Relaxed crystal structures

Pt3CuBi8 (R-3), relaxed in r2SCAN+rVV10:
{"group": "R-3", "cell": {"a": 9.517, "c": 11.62}, "sites": [["Pt", "9d", 0.5, 0, 0.5], ["Cu", "3b", 0, 0, 0.5], ["Bi", "6c", 0, 0, 0.1293], ["Bi", "18f", 0.0067, 0.2524, 0.6216]]}

PtCuBi (F-43m), relaxed in r2SCAN+rVV10:
{"group": "F-43m", "cell": {"a": 6.247}, "sites": [["Pt", "4c", 0.25, 0.25, 0.25], ["Cu", "4a", 0, 0, 0], ["Bi", "4b", 0.5, 0.5, 0.5]]}

PtCu7 (Fm-3m), relaxed in r2SCAN+rVV10:
{"group": "Fm-3m", "cell": {"a": 7.244}, "sites": [["Pt", "4a", 0, 0, 0], ["Cu", "4b", 0.5, 0.5, 0.5], ["Cu", "24d", 0, 0.25, 0.25]]}

PtCu2Bi (F-43m), relaxed in PBEsol:
{"group": "F-43m", "cell": {"a": 6.392}, "sites": [["Pt", "4c", 0.25, 0.25, 0.25], ["Cu", "4a", 0, 0, 0], ["Bi", "4b", 0.5, 0.5, 0.5], ["Cu", "4d", 0.75, 0.75, 0.75]]}

Pt4CuBi4 (P-6m2), relaxed in r2SCAN+rVV10:
{"group": "P-6m2", "cell": {"a": 4.475, "c": 11.01}, "sites": [["Pt", "2g", 0, 0, 0.1263], ["Pt", "2g", 0, 0, 0.3764], ["Bi", "1c", "1/3", "2/3", 0], ["Bi", "1d", "1/3", "2/3", 0.5], ["Bi", "2i", "2/3", "1/3", 0.262], ["Cu", "1e", "2/3", "1/3", 0]]}
